Relaxed point defects in AlSc2Cu3O6 (C2/m)

Each is one defect in a periodic cell, named by the atoms that it adds and removes. Nearby atoms may have rearranged, and its site needn't be the most stable one. Unless it was free, the lattice is the bulk crystal's, which may come from another functional.

O in place of one Cu atom (Al8Cu23O49Sc16, charge -3), relaxed in r2SCAN:
96
Lattice="-10.7248 0 0.0156 -5.3624 9.2943 0.0078 3.5908 0 -11.3067" pbc="T T T"
Sc -4.415 1.589 -11.218
Sc -7.095 6.193 -11.249
Sc -1.76 6.223 -11.206
Sc 0.968 1.575 -10.593
O -7.736 1.469 -10.333
O -2.533 1.456 -10.303
O -5.248 3.268 -10.306
O -0.028 3.465 -10.339
O -2.783 4.631 -10.319
O -8.153 4.669 -10.308
O -10.595 6.149 -10.305
O -5.224 6.1 -10.332
O -7.966 7.869 -10.311
O -2.6 7.901 -10.307
O -5.544 9.066 -10.294
O -10.784 9.286 -10.293
O 0.804 1.617 -8.691
Cu -5.253 0.003 -8.477
Cu -2.658 1.451 -8.47
Cu -5.255 3.246 -8.475
Cu -0.129 3.359 -8.468
Cu -2.567 4.592 -8.479
Cu -8.025 4.768 -8.494
Cu -10.717 5.984 -8.466
Cu -5.351 6.221 -8.493
Cu -2.726 7.843 -8.485
Cu -7.913 7.851 -8.464
Cu -5.376 9.12 -8.411
O -7.875 4.672 -6.674
O -2.757 7.838 -6.653
O -5.182 0.017 -6.642
O -8.008 1.356 -6.553
O -2.726 1.402 -6.626
O -5.418 3.197 -6.645
O -0.149 3.237 -6.593
O -2.534 4.632 -6.621
O -10.764 6.035 -6.618
O -5.402 6.041 -6.648
O -8.126 7.841 -6.623
O -5.213 9.265 -6.556
Sc -8.915 3.009 -5.908
Sc -3.565 3.07 -5.655
Al -6.242 4.629 -5.665
Sc -11.592 7.728 -5.742
Sc -6.24 7.732 -5.721
Sc -6.272 1.535 -5.604
Sc -0.865 1.536 -5.595
Al -11.605 4.622 -5.589
Sc -8.923 6.156 -5.578
Sc -3.56 6.18 -5.631
Al -14.258 9.293 -5.631
Al -8.919 9.279 -5.624
O -9.724 1.438 -4.658
O -7.103 3.239 -4.689
O -4.606 4.622 -4.667
O -7.04 6.056 -4.656
O -9.763 7.852 -4.666
O -4.352 1.404 -4.605
O -1.742 3.205 -4.59
O -9.932 4.59 -4.648
O -12.404 6.067 -4.648
O -4.369 7.843 -4.64
O -12.603 9.195 -4.612
O -7.284 9.264 -4.623
Cu -7.203 3.242 -2.855
Cu -4.472 4.727 -2.854
Cu -9.878 7.842 -2.85
Cu -1.792 0.059 -2.791
Cu -4.324 1.396 -2.751
Cu -9.734 1.468 -2.841
Cu -1.85 3.156 -2.752
Cu -9.763 4.617 -2.826
Cu -7.097 6.043 -2.825
Cu -12.488 6.102 -2.82
Cu -4.454 7.847 -2.813
Cu -12.463 9.245 -2.794
O -4.33 4.766 -1.052
O -6.968 0.048 -0.982
O -1.607 0.042 -0.975
O -9.771 1.426 -1.031
O -7.212 3.232 -1.018
O -9.653 4.671 -1.001
O -12.55 6.091 -0.998
O -7.173 6.066 -0.999
O -9.941 7.834 -1.04
O -4.541 7.891 -0.985
O -4.446 1.395 -0.916
O -1.891 3.238 -0.929
Sc -5.284 3.102 -0.136
Sc -8.023 7.804 -0.132
Al -10.701 0.056 0.011
Sc -10.749 3.053 -0.044
Al -13.399 4.691 -0.016
Al -8.017 4.662 0.003
Sc -13.383 7.771 -0.038
Al -10.685 9.29 0.012

O in place of one Cu atom (Al8Cu23O49Sc16, charge -2, atomic moments summing to 1 μB), relaxed in r2SCAN:
96
Lattice="-10.7248 0 0.0156 -5.3624 9.2943 0.0078 3.5908 0 -11.3067" pbc="T T T"
Al -7.149 0.049 -11.268
Al -4.443 4.638 -11.293
Sc -4.432 1.567 -11.232
Sc -7.104 6.183 -11.235
Sc -1.768 6.21 -11.21
Sc 0.895 1.545 -10.687
O -2.55 1.435 -10.315
O -7.843 1.452 -10.284
O -5.262 3.24 -10.3
O 0.006 3.464 -10.334
O -2.789 4.614 -10.302
O -8.167 4.664 -10.293
O -10.6 6.148 -10.306
O -5.227 6.081 -10.318
O -7.989 7.864 -10.303
O -2.628 7.88 -10.314
O -5.535 9.007 -10.316
O -10.814 9.277 -10.293
O 0.309 1.58 -8.738
Cu -2.706 1.444 -8.487
Cu -5.231 3.248 -8.471
Cu 0.001 3.439 -8.476
Cu -2.639 4.611 -8.469
Cu -8.043 4.74 -8.475
Cu -10.661 6.075 -8.47
Cu -5.312 6.173 -8.482
Cu -2.707 7.809 -8.491
Cu -7.991 7.859 -8.463
Cu -5.362 9.011 -8.454
Cu -10.592 9.259 -8.475
O -7.855 4.645 -6.657
O -2.697 7.867 -6.66
O -8.063 1.426 -6.562
O -2.744 1.437 -6.644
O -5.364 3.23 -6.642
O -0.034 3.301 -6.613
O -2.499 4.615 -6.631
O -10.76 6.076 -6.635
O -5.414 6.092 -6.641
O -8.044 7.88 -6.62
O -5.186 9.182 -6.593
O -10.523 9.288 -6.639
Sc -0.828 1.548 -5.802
Al -8.879 0.014 -5.651
Sc -6.254 1.548 -5.718
Sc -8.879 3.046 -5.682
Al -6.211 4.643 -5.667
Sc -8.893 6.182 -5.671
Sc -3.531 6.196 -5.713
Al -3.528 0.009 -5.634
Sc -3.532 3.08 -5.557
Al -11.572 4.642 -5.591
Sc -11.572 7.746 -5.643
Sc -6.212 7.749 -5.527
O -9.777 1.409 -4.654
O -7.021 3.232 -4.661
O -4.572 4.672 -4.67
O -12.403 6.066 -4.652
O -9.702 7.859 -4.671
O -1.884 0.051 -4.643
O -4.367 1.405 -4.609
O -1.66 3.188 -4.624
O -9.913 4.671 -4.626
O -7.046 6.041 -4.646
O -4.303 7.841 -4.627
O -12.591 9.257 -4.629
Cu -4.461 4.713 -2.85
Cu -9.868 7.835 -2.857
Cu -1.773 0.126 -2.796
Cu -9.824 1.431 -2.826
Cu -4.331 1.399 -2.751
Cu -1.8 3.137 -2.775
Cu -7.129 3.234 -2.83
Cu -9.783 4.665 -2.803
Cu -7.113 6.004 -2.819
Cu -12.473 6.091 -2.822
Cu -4.422 7.862 -2.802
Cu -12.464 9.271 -2.809
O -6.979 0.037 -0.996
O -1.644 0.055 -0.969
O -9.828 1.419 -1.001
O -7.216 3.215 -1.001
O -9.675 4.652 -0.979
O -4.338 4.742 -1.042
O -7.179 6.025 -0.996
O -12.554 6.082 -0.998
O -9.964 7.818 -1.048
O -4.57 7.882 -0.98
O -4.434 1.388 -0.902
O -1.899 3.216 -0.942
Sc -8.031 7.765 -0.185
Sc -5.307 3.093 -0.112
Sc -13.401 7.769 -0.063
Sc -10.776 3.042 -0.005
Al -13.397 4.687 -0.033
Al -10.704 9.271 0.009

O in place of one Sc atom (Al8Cu24O49Sc15, charge -1, atomic moments summing to 2.1 μB), loosely relaxed in r2SCAN:
96
Lattice="-10.7248 0 0.0156 -5.3624 9.2943 0.0078 3.5908 0 -11.3067" pbc="T T T"
Al -1.74 0.009 -11.291
Sc -4.595 1.658 -11.256
Sc -1.745 3.062 -11.286
Al -4.445 4.643 -11.287
Sc -7.114 6.006 -11.278
Sc -1.775 6.21 -11.279
Sc -9.756 7.8 -11.263
Sc -4.477 7.755 -11.261
Al -12.469 9.275 -11.265
Al -9.845 4.758 -11.166
O -0.078 0.058 -10.31
O -2.581 1.422 -10.303
O 0.118 3.243 -10.292
O -2.746 4.65 -10.297
O -2.584 7.824 -10.264
O -7.9 7.862 -10.279
O -7.977 1.218 -10.206
O -5.095 3.288 -10.224
O -8.293 4.751 -10.227
O -10.666 6.144 -10.236
O -5.239 6.082 -10.25
O -10.822 9.269 -10.227
Cu 0.04 0.032 -8.491
Cu -2.667 1.413 -8.487
Cu 0.017 3.236 -8.479
Cu -5.283 3.278 -8.456
Cu -2.675 4.651 -8.479
Cu -8.016 7.856 -8.462
Cu -8.031 1.282 -8.436
Cu -8.1 4.701 -8.446
Cu -10.711 6.136 -8.416
Cu -5.336 6.054 -8.443
Cu -2.65 7.884 -8.446
Cu -10.715 9.251 -8.416
O -2.755 1.405 -6.652
O -5.226 0.003 -6.593
O -8.107 1.421 -6.606
O -5.473 3.222 -6.629
O -0.067 3.236 -6.647
O -7.905 4.655 -6.616
O -2.538 4.687 -6.65
O -10.8 6.091 -6.589
O -5.432 6.068 -6.613
O -8.122 7.867 -6.621
O -2.744 7.877 -6.608
O -5.21 9.288 -6.643
Sc -0.89 1.549 -5.681
Sc -3.586 3.102 -5.748
Al -0.891 4.658 -5.653
Al -8.936 0.006 -5.619
Al -3.57 0 -5.627
Sc -6.255 1.554 -5.594
Sc -8.938 3.101 -5.634
Al -6.263 4.651 -5.628
Sc -8.934 6.2 -5.607
Sc -3.576 6.203 -5.617
Sc -6.26 7.747 -5.648
Sc -11.611 7.755 -5.581
O -1.915 0.012 -4.651
O -1.729 3.224 -4.719
O -7.298 0.007 -4.606
O -9.772 1.427 -4.64
O -4.368 1.451 -4.65
O -7.082 3.235 -4.634
O -9.977 4.638 -4.635
O -4.605 4.631 -4.645
O -12.442 6.067 -4.612
O -7.065 6.079 -4.628
O -9.742 7.88 -4.607
O -4.402 7.879 -4.636
Cu -2.16 3.401 -2.969
Cu -7.158 0.024 -2.772
Cu -9.791 1.284 -2.807
Cu -4.43 1.452 -2.812
Cu -7.125 3.237 -2.803
Cu -4.464 4.648 -2.807
Cu -9.712 4.752 -2.82
Cu -12.539 6.111 -2.781
Cu -7.165 6.096 -2.79
Cu -9.813 7.845 -2.769
Cu -4.459 7.871 -2.794
Cu -7.121 9.191 -2.813
O -11.735 2.642 -1.238
O -2.294 3.425 -1.183
O -9.527 4.808 -1.053
O -6.983 0.04 -0.962
O -9.795 1.18 -1.034
O -4.471 1.423 -0.992
O -7.171 3.231 -0.994
O -4.351 4.689 -0.974
O -12.605 6.112 -0.966
O -7.178 6.102 -0.966
O -4.503 7.812 -0.971
O -9.91 7.857 -0.952
O -6.986 9.189 -0.999
Sc -2.461 1.618 -0.034

O in place of one Sc atom (Al8Cu24O49Sc15, charge -3), loosely relaxed in r2SCAN:
96
Lattice="-10.7248 0 0.0156 -5.3624 9.2943 0.0078 3.5908 0 -11.3067" pbc="T T T"
Al -1.725 0.004 -11.288
Sc -4.59 1.652 -11.26
Al -4.439 4.639 -11.288
Sc -7.109 5.997 -11.287
Sc -1.775 6.202 -11.284
Sc -9.749 7.792 -11.27
Sc -4.466 7.762 -11.252
Al -12.461 9.27 -11.253
Al -9.84 4.745 -11.196
O -0.081 0.042 -10.305
O -2.571 1.419 -10.301
O 0.121 3.244 -10.297
O -2.744 4.64 -10.297
O -5.237 6.08 -10.255
O -2.579 7.799 -10.26
O -7.895 7.855 -10.281
O -7.975 1.173 -10.179
O -5.093 3.281 -10.229
O -8.293 4.749 -10.239
O -10.657 6.137 -10.249
O -10.807 9.256 -10.224
Cu 0.039 0.013 -8.486
Cu -2.671 1.418 -8.485
Cu 0.054 3.236 -8.482
Cu -5.287 3.264 -8.455
Cu -8.103 4.674 -8.452
Cu -2.688 4.65 -8.479
Cu -8.002 7.86 -8.462
Cu -8.026 1.327 -8.41
Cu -10.718 6.135 -8.429
Cu -5.343 6.083 -8.445
Cu -2.647 7.863 -8.436
Cu -10.727 9.249 -8.412
O -0.042 3.25 -6.653
O -8.134 1.437 -6.581
O -2.787 1.421 -6.649
O -5.454 3.236 -6.624
O -7.91 4.635 -6.616
O -2.552 4.672 -6.649
O -10.821 6.106 -6.598
O -5.459 6.09 -6.614
O -8.109 7.883 -6.618
O -2.734 7.893 -6.594
O -10.595 9.276 -6.58
O -5.215 9.267 -6.637
Sc -6.264 1.561 -5.653
Sc -0.894 1.552 -5.743
Sc -3.591 3.108 -5.653
Al -0.896 4.662 -5.669
Sc -8.938 6.201 -5.667
Sc -3.585 6.212 -5.666
Al -3.576 0.004 -5.627
Al 1.779 0.011 -5.624
Sc -8.944 3.102 -5.564
Al -6.268 4.657 -5.634
Sc -6.263 7.753 -5.584
Sc -11.623 7.755 -5.53
O -1.699 3.213 -4.755
O -1.923 0.037 -4.654
O -4.399 1.433 -4.651
O -4.624 4.67 -4.655
O -7.3 0.029 -4.607
O -9.806 1.424 -4.642
O -7.067 3.23 -4.636
O -9.989 4.667 -4.646
O -12.462 6.059 -4.629
O -7.094 6.074 -4.637
O -9.73 7.869 -4.616
O -4.392 7.875 -4.633
Cu -2.135 3.374 -3.012
Cu -7.149 0.031 -2.771
Cu -9.827 1.335 -2.8
Cu -4.434 1.445 -2.808
Cu -7.132 3.231 -2.805
Cu -9.726 4.734 -2.825
Cu -4.464 4.676 -2.809
Cu -12.562 6.099 -2.794
Cu -7.167 6.095 -2.794
Cu -9.801 7.841 -2.774
Cu -4.457 7.86 -2.789
Cu -7.109 9.229 -2.811
O -2.31 3.432 -1.215
O -11.714 2.651 -1.148
O -9.517 4.805 -1.053
O -6.969 0.034 -0.958
O -9.782 1.172 -1.018
O -4.464 1.415 -0.986
O -7.167 3.225 -0.993
O -4.363 4.691 -0.97
O -12.598 6.115 -0.973
O -7.179 6.103 -0.966
O -9.901 7.85 -0.955
O -4.495 7.807 -0.961
O -6.974 9.187 -0.994
Sc -2.412 1.647 -0.038
Sc -5.321 3.055 0.009

O in place of one Sc atom (Al8Cu24O49Sc15, charge -5), relaxed in r2SCAN:
96
Lattice="-10.7248 0 0.0156 -5.3624 9.2943 0.0078 3.5908 0 -11.3067" pbc="T T T"
Al -7.104 0.021 -11.28
Sc -4.597 1.67 -11.255
Sc -1.721 3.063 -11.264
Al -4.425 4.648 -11.253
Sc -4.453 7.782 -11.278
Al -1.738 0.017 -11.239
Al -9.75 4.665 -11.247
O -0.085 0.01 -10.268
O 0.125 3.237 -10.274
O -10.624 6.138 -10.265
O -5.222 6.105 -10.272
O -2.569 7.835 -10.292
O -7.907 7.87 -10.281
O -10.819 9.275 -10.263
O -7.976 1.245 -10.214
O -2.597 1.438 -10.233
O -5.052 3.288 -10.163
O -2.727 4.67 -10.25
O -8.262 4.861 -10.167
Cu 0.111 3.225 -8.471
Cu -5.356 6.132 -8.47
Cu -7.986 7.843 -8.461
Cu -2.628 7.89 -8.466
Cu -10.708 9.191 -8.46
Cu -5.294 9.265 -8.453
Cu -8.035 1.346 -8.433
Cu -2.723 1.504 -8.405
Cu -5.134 3.266 -8.365
Cu -2.659 4.555 -8.412
Cu -8.068 4.739 -8.402
Cu -10.67 6.124 -8.443
O 0.062 3.236 -6.658
O -5.473 6.13 -6.659
O -10.573 9.175 -6.651
O -8.111 1.43 -6.601
O -2.789 1.452 -6.559
O -7.848 4.588 -6.589
O -2.498 4.556 -6.569
O -10.797 6.076 -6.61
O -8.054 7.879 -6.623
O -2.684 7.892 -6.625
O -5.176 9.254 -6.622
O -5.32 3.257 -6.529
Sc -6.184 1.546 -5.768
Sc -0.88 1.571 -5.765
Sc -3.544 6.158 -5.786
Sc -8.9 6.181 -5.711
Al -11.559 4.621 -5.631
Al -6.213 4.664 -5.622
Al -14.261 9.288 -5.599
Al -8.92 9.263 -5.64
Sc -8.889 3.075 -5.482
Sc -11.593 7.732 -5.484
Sc -6.212 7.749 -5.521
Sc -3.546 3.082 -5.082
O -1.899 0.022 -4.653
O -4.513 1.199 -4.664
O -4.322 7.845 -4.651
O -7.258 0.028 -4.623
O -9.76 1.388 -4.639
O -6.993 3.199 -4.622
O -1.438 3.186 -4.648
O -9.905 4.683 -4.639
O -4.656 4.89 -4.646
O -12.435 6.033 -4.639
O -7.091 6.073 -4.634
O -9.691 7.798 -4.628
O -3.589 3.057 -3.158
Cu -7.019 0.065 -2.78
Cu -4.533 1.3 -2.769
Cu -9.874 1.43 -2.797
Cu -7.092 3.212 -2.789
Cu -1.535 3.267 -2.753
Cu -9.809 4.575 -2.785
Cu -4.499 4.826 -2.755
Cu -12.5 6.048 -2.805
Cu -7.012 6.073 -2.782
Cu -4.464 7.749 -2.808
Cu -9.842 7.932 -2.78
Cu -7.107 9.279 -2.82
O -9.835 1.279 -1.008
O -7.153 3.241 -0.965
O -9.515 4.747 -1.011
O -12.574 6.114 -0.986
O -4.499 7.853 -0.972
O -6.979 9.269 -1.007
O -6.979 0.062 -0.939
O -4.499 1.395 -0.902
O -1.846 3.328 -0.941
O -4.314 4.673 -0.906
O -7.17 6.106 -0.948
O -9.901 7.86 -0.944
Sc -2.455 1.687 -0.04
Sc -10.682 6.01 -0.004
Sc -5.323 6.198 0.002
Sc -13.338 7.782 0.019

O in place of one Sc atom (Al8Cu24O49Sc15, charge -2, atomic moments summing to 1 μB), loosely relaxed in r2SCAN:
96
Lattice="-10.7248 0 0.0156 -5.3624 9.2943 0.0078 3.5908 0 -11.3067" pbc="T T T"
Al -1.737 0.004 -11.291
Sc -4.598 1.655 -11.262
Sc -1.744 3.061 -11.285
Al -4.445 4.642 -11.287
Sc -7.111 6.001 -11.276
Sc -1.774 6.211 -11.282
Sc -9.755 7.798 -11.264
Sc -4.474 7.753 -11.263
Al -12.468 9.278 -11.266
Al -9.844 4.754 -11.17
O -0.08 0.051 -10.311
O -2.577 1.419 -10.305
O 0.118 3.242 -10.292
O -2.744 4.648 -10.297
O -2.582 7.821 -10.268
O -7.9 7.86 -10.28
O -7.98 1.211 -10.201
O -5.091 3.285 -10.228
O -8.293 4.749 -10.23
O -10.665 6.142 -10.238
O -5.237 6.083 -10.249
O -10.82 9.265 -10.227
Cu 0.037 0.017 -8.489
Cu -2.674 1.412 -8.489
Cu 0.033 3.237 -8.477
Cu -5.286 3.271 -8.457
Cu -2.682 4.65 -8.48
Cu -8.006 7.86 -8.461
Cu -8.031 1.307 -8.43
Cu -8.099 4.682 -8.446
Cu -10.721 6.137 -8.418
Cu -5.336 6.072 -8.439
Cu -2.646 7.891 -8.448
Cu -10.72 9.252 -8.415
O -2.771 1.413 -6.653
O -8.124 1.432 -6.598
O -5.461 3.232 -6.629
O -0.054 3.244 -6.645
O -7.906 4.636 -6.614
O -2.54 4.672 -6.65
O -10.816 6.102 -6.589
O -5.447 6.079 -6.609
O -8.11 7.877 -6.618
O -2.731 7.888 -6.607
O -10.589 9.281 -6.583
O -5.212 9.271 -6.64
Sc -0.889 1.546 -5.724
Sc -3.589 3.102 -5.707
Al -0.892 4.659 -5.655
Sc -8.933 6.197 -5.657
Sc -3.578 6.211 -5.664
Al -8.939 0.009 -5.617
Al -3.571 0.001 -5.627
Sc -6.261 1.555 -5.643
Sc -8.94 3.102 -5.581
Al -6.265 4.652 -5.629
Sc -6.26 7.748 -5.597
Sc -11.616 7.755 -5.536
O -1.919 0.029 -4.653
O -4.386 1.442 -4.65
O -1.717 3.217 -4.726
O -7.298 0.024 -4.608
O -9.791 1.422 -4.646
O -7.066 3.227 -4.633
O -4.604 4.649 -4.649
O -9.983 4.657 -4.64
O -12.458 6.06 -4.616
O -7.081 6.07 -4.632
O -9.73 7.871 -4.612
O -4.388 7.873 -4.637
Cu -2.131 3.395 -2.97
Cu -7.154 0.029 -2.773
Cu -9.805 1.316 -2.808
Cu -4.438 1.441 -2.811
Cu -7.126 3.233 -2.803
Cu -9.72 4.749 -2.823
Cu -4.459 4.66 -2.809
Cu -12.546 6.106 -2.784
Cu -7.166 6.094 -2.792
Cu -9.809 7.84 -2.773
Cu -4.452 7.863 -2.794
Cu -7.118 9.209 -2.814
O -11.727 2.638 -1.211
O -2.293 3.421 -1.183
O -9.523 4.812 -1.052
O -6.978 0.036 -0.961
O -9.792 1.18 -1.03
O -4.472 1.421 -0.99
O -7.168 3.231 -0.993
O -4.349 4.687 -0.973
O -12.604 6.11 -0.966
O -7.175 6.102 -0.965
O -4.5 7.811 -0.968
O -9.909 7.854 -0.955
O -6.985 9.189 -0.998
Sc -2.456 1.616 -0.028

O in place of one Sc atom (Al8Cu24O49Sc15, charge -4, atomic moments summing to 1 μB), relaxed in r2SCAN:
96
Lattice="-10.7248 0 0.0156 -5.3624 9.2943 0.0078 3.5908 0 -11.3067" pbc="T T T"
Al -7.104 0.023 -11.283
Sc -4.599 1.677 -11.257
Al -4.425 4.65 -11.256
Sc -7.098 6.018 -11.287
Sc -1.73 6.198 -11.294
Sc -9.748 7.784 -11.279
Sc -4.45 7.782 -11.278
Al -1.741 0.021 -11.247
Sc -1.732 3.07 -11.242
Al -9.754 4.671 -11.241
O -0.081 0.027 -10.28
O 0.126 3.236 -10.271
O -10.623 6.14 -10.26
O -5.222 6.108 -10.27
O -2.57 7.839 -10.295
O -7.901 7.874 -10.282
O -10.82 9.282 -10.267
O -7.976 1.248 -10.218
O -2.6 1.433 -10.235
O -5.057 3.293 -10.171
O -2.728 4.673 -10.245
O -8.264 4.851 -10.167
Cu 0.106 3.233 -8.464
Cu -5.348 6.115 -8.462
Cu -7.985 7.851 -8.46
Cu -2.632 7.889 -8.468
Cu -10.706 9.215 -8.462
Cu -5.296 9.278 -8.461
Cu -8.037 1.348 -8.436
Cu -2.727 1.504 -8.405
Cu -5.146 3.264 -8.374
Cu -2.662 4.56 -8.408
Cu -8.068 4.725 -8.401
Cu -10.668 6.119 -8.438
O -8.126 1.432 -6.604
O -2.793 1.466 -6.552
O 0.055 3.243 -6.647
O -7.848 4.583 -6.587
O -2.505 4.552 -6.562
O -10.797 6.081 -6.604
O -5.464 6.113 -6.645
O -8.055 7.886 -6.619
O -2.688 7.886 -6.625
O -10.567 9.184 -6.65
O -5.183 9.252 -6.626
O -5.317 3.25 -6.535
Sc -6.202 1.542 -5.795
Sc -0.87 1.567 -5.776
Sc -3.549 6.159 -5.775
Sc -8.893 6.182 -5.725
Al -11.559 4.633 -5.629
Al -6.209 4.655 -5.615
Al -14.266 9.284 -5.604
Al -8.924 9.268 -5.632
Sc -8.89 3.077 -5.481
Sc -11.596 7.741 -5.494
Sc -6.213 7.744 -5.522
Sc -3.535 3.066 -5.141
O -1.899 0.03 -4.654
O -4.528 1.224 -4.659
O -7.264 0.031 -4.624
O -9.767 1.386 -4.638
O -6.992 3.19 -4.622
O -1.449 3.204 -4.635
O -9.907 4.691 -4.628
O -4.63 4.825 -4.63
O -12.435 6.043 -4.634
O -7.084 6.066 -4.63
O -9.689 7.805 -4.623
O -4.325 7.842 -4.648
O -3.474 2.922 -3.129
Cu -7.059 0.058 -2.782
Cu -4.563 1.317 -2.777
Cu -9.839 1.381 -2.803
Cu -7.091 3.213 -2.79
Cu -1.609 3.31 -2.753
Cu -9.761 4.65 -2.789
Cu -4.472 4.769 -2.752
Cu -12.509 6.095 -2.802
Cu -7.039 6.081 -2.782
Cu -4.448 7.776 -2.806
Cu -9.823 7.882 -2.781
Cu -7.085 9.245 -2.823
O -9.839 1.282 -1.018
O -7.153 3.244 -0.969
O -1.849 3.336 -0.95
O -9.522 4.763 -1.017
O -12.572 6.119 -0.986
O -7.166 6.106 -0.95
O -4.497 7.848 -0.973
O -9.899 7.869 -0.956
O -6.98 9.275 -1.009
O -6.981 0.06 -0.949
O -4.508 1.409 -0.916
O -4.31 4.664 -0.908
Sc -2.463 1.679 -0.018

O in place of one Al atom (Al7Cu24O49Sc16, charge -1, atomic moments summing to 2.1 μB), loosely relaxed in r2SCAN:
96
Lattice="-10.7248 0 0.0156 -5.3624 9.2943 0.0078 3.5908 0 -11.3067" pbc="T T T"
Sc -4.495 1.523 -11.285
Al -9.79 4.641 -11.283
Al -4.429 4.651 -11.29
Sc -9.858 7.767 -11.277
Sc 0.996 1.53 -11.235
Sc -4.364 7.761 -11.22
O -2.553 1.424 -10.307
O -5.247 3.244 -10.267
O 0.096 3.237 -10.295
O -2.8 4.587 -10.286
O -8.161 4.701 -10.279
O -10.608 6.047 -10.26
O -5.268 6.053 -10.287
O -7.917 7.866 -10.299
O -5.501 9.292 -10.292
O -10.56 9.293 -10.168
O -8.088 1.895 -10.042
O -2.726 7.391 -10.049
Cu -0.006 0 -8.502
Cu -2.708 1.415 -8.507
Cu -5.324 3.233 -8.453
Cu 0.103 3.261 -8.481
Cu -8.054 4.589 -8.463
Cu -2.689 4.704 -8.47
Cu -5.261 6.035 -8.473
Cu -8.068 7.88 -8.499
Cu -10.689 6.056 -8.446
Cu -10.532 9.292 -8.405
Cu -8.132 1.791 -8.31
Cu -2.768 7.511 -8.317
O 0.198 0.003 -6.698
O -2.789 1.454 -6.686
O -0.026 3.269 -6.654
O -8.15 7.846 -6.678
O -5.228 0.002 -6.589
O -5.431 3.209 -6.618
O -7.891 4.635 -6.624
O -2.53 4.662 -6.632
O -5.39 6.03 -6.647
O -10.795 6.089 -6.611
O -8.081 1.435 -6.538
O -2.718 7.866 -6.546
Sc -0.874 1.569 -5.782
Sc -6.236 7.731 -5.77
Al -3.567 0.002 -5.686
Al -8.929 0.003 -5.615
Sc -6.232 1.554 -5.567
Sc -8.926 3.105 -5.559
Sc -3.557 3.102 -5.635
Al -6.239 4.645 -5.639
Al -11.601 4.653 -5.631
Sc -8.921 6.197 -5.633
Sc -3.564 6.195 -5.57
Sc -11.593 7.744 -5.557
O -1.877 0.004 -4.853
O -9.803 1.413 -4.677
O -1.68 3.205 -4.679
O -7.044 6.092 -4.671
O -4.439 7.885 -4.685
O -7.291 0.002 -4.607
O -4.347 1.422 -4.639
O -7.055 3.248 -4.621
O -4.6 4.633 -4.634
O -9.962 4.667 -4.625
O -12.42 6.05 -4.614
O -9.707 7.876 -4.631
Cu -7.278 9.287 -3.071
Cu -9.772 1.59 -2.865
Cu -4.413 7.703 -2.874
Cu -7.117 0 -2.792
Cu -4.47 1.423 -2.804
Cu -1.765 3.223 -2.837
Cu -7.157 3.252 -2.792
Cu -9.793 4.648 -2.795
Cu -4.432 4.649 -2.803
Cu -12.524 6.048 -2.785
Cu -7.128 6.076 -2.829
Cu -9.833 7.872 -2.797
O -7.703 9.285 -1.366
O -9.718 1.724 -1.108
O -4.358 7.568 -1.117
O -4.568 1.439 -0.989
O -1.848 3.209 -1.017
O -7.186 3.257 -0.981
O -4.29 4.595 -0.99
O -9.652 4.696 -0.981
O -12.551 6.036 -0.974
O -7.21 6.083 -1.008
O -9.93 7.852 -0.982
O -12.357 9.293 -0.982
O -1.231 0.004 -0.384
Sc -10.695 3.074 -0.01
Sc -5.345 3.082 0.008
Sc -10.71 6.21 0.014
Sc -5.331 6.214 -0.016
Al -10.718 9.291 -0.001

O in place of one Al atom (Al7Cu24O49Sc16, charge -3), loosely relaxed in r2SCAN:
96
Lattice="-10.7248 0 0.0156 -5.3624 9.2943 0.0078 3.5908 0 -11.3067" pbc="T T T"
Sc -1.802 3.095 -11.289
Al -4.465 4.645 -11.291
Sc -7.144 6.188 -11.278
Sc -1.781 6.244 -11.29
Sc -9.868 7.733 -11.28
Al -7.164 9.28 -11.285
Sc -4.534 1.488 -11.19
Sc -7.171 3.03 -11.221
O -2.588 1.42 -10.285
O -5.285 3.24 -10.254
O 0.034 3.25 -10.322
O -2.834 4.619 -10.279
O -8.198 4.663 -10.278
O -10.645 6.036 -10.262
O -5.299 6.045 -10.29
O -7.919 7.843 -10.283
O -5.528 9.288 -10.304
O -2.757 7.605 -10.196
O -8.3 1.791 -10.071
O -10.429 9.183 -10.055
Cu -2.702 1.378 -8.475
Cu 0.053 3.231 -8.502
Cu -8.081 4.608 -8.46
Cu -2.711 4.689 -8.463
Cu -5.302 6.045 -8.471
Cu -8.058 7.857 -8.465
Cu -5.399 9.254 -8.502
Cu -5.367 3.212 -8.431
Cu -10.709 6.044 -8.442
Cu -2.744 7.67 -8.425
Cu -8.159 1.64 -8.337
Cu -10.544 9.242 -8.308
O -0.09 3.225 -6.671
O -5.209 9.254 -6.692
O -8.023 1.365 -6.56
O -2.789 1.397 -6.647
O -5.468 3.173 -6.592
O -2.543 4.646 -6.627
O -7.892 4.661 -6.63
O -10.785 6.049 -6.6
O -5.409 6.018 -6.635
O -8.161 7.831 -6.627
O -2.735 7.827 -6.604
O -5.237 0.009 -6.507
Sc -8.929 3.076 -5.756
Sc -0.908 1.527 -5.732
Sc -3.578 3.082 -5.682
Sc -6.26 7.712 -5.738
Al -3.567 9.247 -5.675
Al -6.256 4.627 -5.632
Al -0.89 4.623 -5.643
Sc -8.936 6.168 -5.566
Sc -3.576 6.173 -5.585
Sc -11.612 7.715 -5.623
Al -8.935 9.27 -5.609
Sc -6.25 1.531 -5.462
O -9.786 1.383 -4.804
O -1.709 3.185 -4.684
O -7.049 6.069 -4.653
O -4.435 7.863 -4.7
O -7.265 9.266 -4.718
O -4.335 1.426 -4.611
O -7.118 3.242 -4.631
O -9.963 4.586 -4.646
O -4.612 4.606 -4.645
O -12.425 6.035 -4.624
O -9.743 7.843 -4.614
O -12.68 9.23 -4.595
Cu -9.669 1.695 -3.065
Cu -4.401 7.677 -2.885
Cu -7.287 9.272 -2.892
Cu -4.46 1.409 -2.787
Cu -1.806 3.211 -2.844
Cu -7.191 3.251 -2.791
Cu -9.804 4.642 -2.802
Cu -4.453 4.649 -2.812
Cu -12.549 6.038 -2.791
Cu -7.158 6.056 -2.816
Cu -9.839 7.846 -2.787
Cu -12.524 9.253 -2.775
O -9.496 2.123 -1.369
O -4.378 7.547 -1.121
O -7.36 9.281 -1.124
O -7.045 0.005 -0.975
O -4.621 1.423 -0.982
O -1.859 3.222 -1.022
O -7.201 3.256 -0.967
O -4.333 4.6 -0.999
O -9.694 4.706 -0.976
O -12.573 6.023 -0.971
O -7.24 6.058 -0.998
O -9.971 7.854 -0.981
O -10.126 1.116 -0.457
Sc -2.673 1.519 -0.029
Al -2.702 4.631 0.001
Sc -8.011 7.77 0.008
